Relaxed structures from a DFT study of an O vacancy near the interface of amorphous Al2O3 on amorphous In3GaZn2O8

They can include metastable forms and reference structures, such as a clean host or a free molecule. Learned potentials proposed many of the starting structures, and made any amorphous part.

A periodic cell (Al104Ga20In60O315Zn40, charge +2), relaxed in HSE06:
539
Lattice="11 11 0 -11 11 0 0 0 26.1985" pbc="T T T"
O -3.458 9.453 0.242
O 0.358 10.079 0.194
O 0.303 21.037 0.215
O 7.53 9.464 0.266
In -2.746 3.514 0.39
O 5.416 7.153 0.369
In -2.771 14.537 0.393
O -5.468 7.161 0.611
In 2.592 14.744 0.634
In 2.567 3.725 0.661
Zn 3.613 11.338 0.722
Zn -4.065 11.212 0.784
Zn 6.907 11.245 0.765
Zn -7.397 11.325 0.779
O -1.757 5.16 1.022
Ga -5.258 5.283 1.044
O -1.799 16.194 0.992
Ga -5.295 16.311 0.974
In 3.424 7.466 1.101
O 1.296 7.726 1.131
In -1.61 9.095 1.073
O -4.959 14.233 1.099
O 6.002 14.207 1.133
In 3.464 18.448 1.096
O 1.308 18.692 1.141
In -1.616 20.086 1.081
O 3.851 5.217 1.401
In 0.096 6.016 1.413
O 3.87 16.205 1.421
In 0.088 16.99 1.41
Zn 0.054 2.402 1.628
Zn 0.078 13.39 1.591
O -1.817 2.244 1.71
O 3.274 9.677 1.724
O -1.795 13.268 1.678
O -7.732 9.657 1.75
Zn 1.335 9.745 1.947
O -7.679 13.025 1.923
O 3.294 13.021 1.896
Zn -9.669 9.686 1.958
O 1.063 3.944 2.286
O 1.037 14.973 2.264
O -1.516 7.48 2.384
O -5.122 11.14 2.418
O 5.856 11.132 2.405
O -1.539 18.482 2.397
O -2.129 10.498 2.571
O 8.87 10.485 2.595
O -10.119 11.787 2.583
O 0.869 11.785 2.58
O -4.465 5.664 2.75
Zn -2.527 5.718 2.724
In -5.607 13.143 2.733
O -4.492 16.738 2.661
Zn -2.547 16.729 2.712
In 5.358 13.127 2.755
O 3.937 7.266 3.132
O -7.094 7.251 3.158
Zn 4.123 5.153 3.398
Zn 4.107 16.155 3.428
Zn -2.123 2.694 3.543
Ga -0.672 11.078 3.522
Ga 10.344 11.08 3.504
Ga -8.634 12.537 3.489
Ga 2.357 12.532 3.473
Zn -2.105 13.71 3.512
O 0.593 6.489 3.597
In -6.76 9.425 3.588
O 0.262 9.435 3.638
In 4.266 9.455 3.56
O 0.557 17.486 3.612
O 0.254 20.427 3.65
O 7.157 12.948 3.946
O -3.822 12.97 3.936
O -1.549 4.479 4.021
O -1.579 15.501 4.015
Ga -0.774 7.725 4.091
In -3.744 10.705 4.132
In 7.266 10.704 4.145
O -6.244 14.498 4.144
Ga -0.802 18.725 4.103
O -4.881 8.943 4.213
O 6.138 8.94 4.177
O 4.719 14.482 4.182
In 0.66 4.424 4.311
Zn 2.337 7.089 4.289
O -7.474 11.328 4.299
O 3.525 11.336 4.294
In 0.632 15.422 4.313
Zn 2.297 18.076 4.285
In 6.404 6.903 4.535
O -0.967 1.46 4.626
In -4.572 6.902 4.564
O -0.964 12.487 4.612
O 2.686 5.255 4.83
O 2.653 16.243 4.848
O 1.785 2.567 4.914
O 1.762 13.562 4.886
O -2.452 7.139 4.966
O -2.487 18.132 4.977
O -8.116 8.69 5.222
O 2.954 8.685 5.225
Zn 1.199 9.479 5.391
Zn 1.133 20.484 5.438
O -2.173 10.191 5.565
O 8.794 10.171 5.625
In -4.695 13.9 5.594
In 6.299 13.865 5.609
O -4.139 4.984 5.665
O -4.154 16 5.654
O -0.154 8.092 5.88
O -0.215 19.091 5.901
In -2.037 4.971 6.044
Zn -6.646 11.532 6.027
O -4.621 11.539 5.994
O 6.352 11.48 6.006
Zn 4.339 11.466 6.052
In -2.06 15.981 6.063
O -5.859 6.911 6.232
O 5.181 6.933 6.236
In 3.102 14.832 6.216
In 3.094 3.9 6.256
O 0.118 4.868 6.281
O 0.074 15.865 6.289
In 9.165 12.04 6.505
In -1.894 12.074 6.468
Zn 1.14 12.562 6.521
Zn 1.148 1.606 6.559
O -6.488 13.41 6.611
O 4.515 13.352 6.621
O -2.912 2.937 6.756
In -2.109 8.414 6.779
O -2.92 13.976 6.783
In -2.181 19.372 6.783
O 1.206 10.635 6.89
O -9.963 10.666 6.919
Zn 0.372 6.58 7.066
In -7.156 8.23 7.056
In 3.895 8.214 7.109
Zn 0.323 17.577 7.088
Zn -5.176 5.433 7.269
Zn -5.121 16.487 7.307
O -0.433 2.138 7.47
O -0.428 13.027 7.471
O -1.674 6.423 7.617
O 4.369 10.232 7.623
O -6.642 10.264 7.552
O -1.706 17.428 7.672
O 2.119 2.839 7.807
O 2.112 13.777 7.766
O 1.792 7.745 7.877
O -3.837 8.756 7.865
O 1.702 18.793 7.867
O 7.205 8.747 8.01
In 6.471 10.748 8.012
In -4.54 10.778 7.984
O 4.176 4.719 8.081
O 4.154 15.655 8.054
Ga 0.936 9.457 8.242
Ga 0.833 20.483 8.29
O -2.644 11.564 8.407
O 8.369 11.584 8.439
In 3.988 13.45 8.703
In -6.967 13.551 8.703
O -0.82 9.138 8.784
In 7.75 13.762 8.835
O -4.208 4.823 8.907
In -3.214 13.814 8.885
O -5.028 12.729 8.983
O 5.95 12.663 8.991
O -4.194 15.929 8.969
O -0.868 20.216 9.012
In 0.348 3.028 9.117
O -6.662 7.965 9.111
In 0.336 13.977 9.1
Zn -2.41 5.635 9.218
O 4.467 7.905 9.174
Zn -2.324 16.634 9.351
O -1.598 3.905 9.741
In -4.509 7.999 9.655
In -7.051 10.049 9.73
O -1.561 14.854 9.724
Zn 2.222 7.513 9.84
O -9.165 9.648 9.841
In 3.999 9.979 9.837
Zn 2.191 18.542 9.799
In 6.624 8.03 9.861
O 1.855 9.588 9.854
O -7.657 12.006 9.892
In 4.78 5.325 10.03
O 3.358 11.938 9.965
In 4.727 16.192 9.996
O -4.924 9.999 10.184
In -1.715 11.124 10.186
In 9.303 11.107 10.232
O -0.058 1.29 10.28
Ga -0.926 8.085 10.346
O 6.115 10.032 10.305
O -0.05 12.254 10.296
O -2.578 7.219 10.399
O 1.773 14.762 10.377
O 1.653 3.881 10.479
O 0.436 6.918 10.625
Zn -9.386 11.499 10.619
O 0.467 17.956 10.649
Ga -0.897 19.137 10.586
Zn 1.609 11.435 10.661
O 4.559 14.248 10.728
O -6.474 14.343 10.727
O -2.494 18.166 10.651
O -3.032 12.706 10.906
O 7.971 12.763 10.906
Zn 5.921 12.745 11.008
Zn -5.095 12.795 10.982
O 3.124 17.305 10.98
O 3.192 6.393 11.086
O -5.102 6.518 11.077
O 5.994 6.53 11.258
O -1.203 9.55 11.519
Ga 2.909 2.984 11.607
Ga 2.929 13.899 11.618
In 1.304 16.331 11.746
O -1.247 20.603 11.722
In -1.971 3.259 11.784
In 1.391 5.475 11.876
O -7.246 9.435 11.899
O 3.822 9.456 12.008
In -1.856 13.95 12.037
Zn -3.324 6.643 12.223
Zn -5.268 10.096 12.204
In -6.647 7.395 12.28
O -8.828 12.425 12.279
O 2.128 12.391 12.308
In 4.575 7.469 12.432
Zn 5.758 10.218 12.37
O -0.21 15.011 12.455
Zn -3.168 17.429 12.478
O -5.597 11.899 12.568
O -0.226 3.407 12.713
O -3.079 4.748 12.738
O 5.566 12.041 12.747
O -3.241 15.459 12.658
O 2.897 15.255 12.847
O 2.751 4.25 12.916
O -4.887 8.349 12.891
O 6.412 8.546 12.995
Ga -1.069 9.06 13.322
O -0.937 12.422 13.353
O -0.738 0.767 13.468
O -2.355 7.742 13.526
Ga -0.6 20.89 13.492
Ga 0.901 1.646 13.567
In -8.247 9.805 13.639
Ga 0.886 12.478 13.638
O 0.826 19.737 13.647
O 0.634 8.45 13.716
In 2.53 9.47 13.664
O 0.527 5.752 13.796
O 0.792 16.858 13.812
O 3.371 7.513 14.016
O -5.707 14.321 14.026
O 3.211 18.568 13.999
Al -4.053 14.885 14.097
Ga -5.155 12.477 14.248
Al 0.054 15.303 14.164
Al -3.674 4.162 14.299
Al -0.075 4.192 14.264
O 5.648 14.589 14.271
O -2.44 18.021 14.277
Ga 6.107 12.655 14.392
O -3.416 13.241 14.365
O 7.882 13.439 14.399
Al 1.459 18.286 14.437
Zn 3.682 4.211 14.528
Zn 3.843 15.199 14.451
O 1.421 10.98 14.565
O -9.399 11.184 14.595
In -3.881 8.67 14.665
O 1.063 13.96 14.718
O 1.028 2.958 14.847
In 7.381 8.765 14.804
O -4.676 10.595 14.813
Al 0.677 7.105 14.878
O -1.578 10 14.858
O 9.382 9.859 15.043
O 6.801 10.879 15.12
O -1.372 15.362 15.165
In -1.849 12.148 15.258
In 9.177 12.104 15.308
O -4.077 16.181 15.304
O -1.396 4.469 15.382
O -3.735 5.607 15.416
Al -2.398 16.758 15.527
O -7.88 9.428 15.728
O 3.08 9.36 15.735
O -0.831 7.301 15.834
O 3.996 5.742 15.911
Al 3.623 7.609 15.856
Al -7.338 7.677 15.939
O 4.044 16.816 15.881
Al -2.057 6.016 16.032
O 5.666 7.623 15.964
O -5.382 7.708 15.969
O 1.865 6.821 16.108
O -5.765 12.507 16.098
O 5.334 12.601 16.132
O 1.866 17.924 16.103
Al -1.221 9.007 16.322
Al 1.861 10.53 16.291
Al -9.115 10.606 16.292
O 3.06 14.569 16.282
O 3.02 3.536 16.388
Al -5.26 5.88 16.439
Al 5.665 5.798 16.452
Al -4.801 11.086 16.51
Al 1.262 13.665 16.517
Al 1.272 2.664 16.616
O -2.921 8.499 16.638
O -0.54 2.104 16.725
O -0.56 13.117 16.655
Al 2.367 16.255 16.661
Al 2.386 5.235 16.787
O 8.126 8.485 16.832
Al 6.287 11.246 16.845
Al 9.467 9.652 16.926
O -3.092 11.398 16.866
O 2.083 12.159 16.879
O 0.312 9.721 16.952
O -8.877 12.186 16.98
Al 4.555 13.907 17.039
O 0.706 15.377 16.974
O 0.294 20.931 16.956
O 0.712 4.363 17.122
Al -6.47 13.827 17.059
Al -1.193 14.761 17.117
O 8.417 11.174 17.166
Al -1.148 3.735 17.258
O 5.726 15.234 17.288
O -2.201 16.296 17.284
O -5.354 15.157 17.351
Al 6.505 8.196 17.527
Al -4.443 8.275 17.531
O -5.494 9.809 17.475
O 5.532 9.789 17.459
O -2.867 2.98 17.624
O -2.087 5.303 17.655
O -2.93 13.944 17.69
O 3.817 7.736 17.88
O -7.232 7.782 17.866
O -4.39 6.455 17.977
Al -3.715 15.489 18.018
O -4.428 17.353 17.97
Al -3.701 4.502 18.097
O 2.592 10.268 18.204
O -8.398 10.286 18.265
Al -6.926 9.41 18.388
Al 4.079 9.394 18.357
Al -3.062 12.342 18.352
Al 8.121 12.435 18.404
O 2.519 16.378 18.413
O 2.56 5.371 18.536
O 4.086 13.136 18.523
O 6.44 11.992 18.613
O -6.829 13.054 18.57
Al 0.863 9.642 18.7
Al 2.509 12.156 18.742
O 1.411 13.634 18.743
Al 0.851 20.725 18.655
Al -8.46 12.172 18.801
O 1.438 2.626 18.876
O -0.813 14.599 19.029
Al 1.072 15.425 19.004
Al 2.619 18.014 18.968
O -0.805 3.561 19.144
Al 1.099 4.432 19.117
Al 2.78 7.001 19.111
O -4.536 11.677 19.131
O 1.241 19.087 19.14
O -0.967 20.239 19.063
O 1.371 8.035 19.26
O 6.733 8.44 19.292
O -4.171 8.565 19.275
O -0.828 9.143 19.299
O -1.684 11.971 19.381
Al -0.143 12.947 19.446
O 0.034 16.825 19.389
O 0.049 5.817 19.492
O 0.784 11.284 19.512
Al -0.11 1.961 19.611
O -10.247 11.267 19.581
O 9.299 12.062 19.625
Al -3.793 6.837 19.716
Al -3.813 17.745 19.683
O -3.458 15.732 19.804
Al -0.395 18.491 19.844
O -3.51 4.769 19.857
Al -1.571 5.095 19.919
Al -0.347 7.49 19.95
Al 5.092 12.571 19.887
Al -1.552 16.064 19.903
Al -5.928 12.563 20.02
O -2.092 17.836 19.978
O -2.09 6.858 20.067
O 4.488 9.438 20.11
O -6.488 9.382 20.153
Al -1.549 10.421 20.244
Al -4.641 10.02 20.282
Al 9.448 10.412 20.265
O 3.36 11.854 20.427
Al 6.274 9.722 20.452
O -7.687 11.901 20.485
O 3.373 17.847 20.545
O 3.512 6.759 20.712
O 6 6.313 20.94
O -5.109 6.42 20.85
O 5.889 13.89 20.921
O 1.798 15.377 20.862
O 1.8 4.332 20.951
O 7.96 10.037 21.006
O -3.058 10.258 21.049
O -5.061 13.828 21.01
O 5.837 11.424 21.112
O 0.399 12.991 21.201
O 0.421 1.922 21.339
Al -6.198 7.794 21.299
Al -4.769 15.578 21.296
Al 6.107 15.672 21.294
Al 3.623 10.339 21.424
Al 0.885 11.279 21.431
O -5.441 11.375 21.378
O -8.955 9.831 21.544
O 1.906 9.827 21.477
Al -7.232 10.48 21.509
Al -10.065 11.207 21.467
O -1.174 4.666 21.614
O -1.168 15.664 21.582
Al 2.909 16.533 21.62
O 0.108 18.48 21.564
Al 2.902 5.469 21.727
O 0.08 7.471 21.674
O -0.659 10.508 21.736
O -0.603 21.388 21.721
Al 4.905 7.463 21.785
O -4.854 8.806 21.959
O 6.137 8.779 22.046
Al 1.336 14.156 22.044
Al 1.343 3.117 22.137
Al 6.536 12.728 22.203
O 4.337 15.625 22.185
O 4.309 4.547 22.309
Al -4.465 12.651 22.342
Al 1.62 8.2 22.392
Al 1.661 19.172 22.369
Al 0.068 5.783 22.521
Al 0.07 16.8 22.466
O -7.404 8.299 22.582
O 3.53 8.479 22.593
Al -3.477 9.601 22.633
Al 7.575 9.595 22.665
O -2.822 13.32 22.714
O 8.17 13.34 22.664
O -3.853 4.88 22.812
O 1.847 6.363 22.825
O -3.806 15.847 22.828
O 1.832 17.336 22.771
Al -2.197 4.151 22.967
O 2.732 13.492 22.969
Al -2.14 15.161 22.989
O 4.025 11.012 23.132
O -8.307 13.374 23.054
O -7.048 10.912 23.306
O 0.584 15.078 23.306
O 0.623 4.093 23.361
Al -0.614 10.02 23.403
O -10.03 11.365 23.45
O 1.023 11.5 23.354
Al -0.55 21.016 23.435
O -2.067 8.919 23.455
O -4.012 11.086 23.541
O 7.032 11.115 23.498
Al -6.9 14.316 23.532
Al 4.141 14.422 23.47
O -2.03 19.925 23.494
O 5.064 6.747 23.571
O 5.567 13.364 23.625
O -5.448 13.33 23.696
O -1.26 16.907 23.698
O -1.248 5.896 23.752
Al 2.667 11.907 23.774
O 0.704 8.882 23.865
Al -8.402 11.809 23.898
O 0.704 19.779 23.857
O -6.038 6.455 24.081
Al -4.523 16.833 24.126
Al -4.496 5.771 24.22
Al -6.902 7.92 24.213
Al 4.072 8.087 24.217
Al 8.539 12.55 24.23
Al -5.61 10.811 24.345
Al 5.404 10.922 24.262
Al -2.393 12.586 24.277
Al -1.81 7.396 24.399
Al -1.8 18.388 24.407
O -1.672 3.372 24.593
O -1.15 11.348 24.55
O 9.799 11.339 24.562
O -1.637 14.375 24.623
O -3.496 7.12 24.833
O -5.661 9.109 24.823
O 5.333 9.221 24.808
O -3.524 18.163 24.783
Al 0.054 3.834 24.982
Al 0.11 14.808 24.954
O 2.763 8.037 25.34
Al 0.576 11.581 25.297
O -7.022 14.349 25.313
O 4.008 14.403 25.26
Al 0.486 0.584 25.384
O 2.394 11.547 25.443
O 2.775 19.039 25.353
O -4.56 15.695 25.479
O -4.437 4.605 25.555
Al 0.962 8.433 25.616
O -8.694 11.571 25.574
O -3.544 12.813 25.623
O 7.446 12.807 25.618
Al -5.328 13.57 25.57
Al 5.686 13.627 25.556
Al 0.972 19.379 25.62
O -0.786 7.795 25.771
Al -4.501 8.208 25.816
Al 6.492 8.273 25.773
O -5.816 11.754 25.844
O 5.18 11.808 25.79
O 0.522 13.295 25.834
O -0.789 18.746 25.794
O 0.434 2.309 25.863
O 1.004 4.92 25.997
O 1.015 15.921 25.969
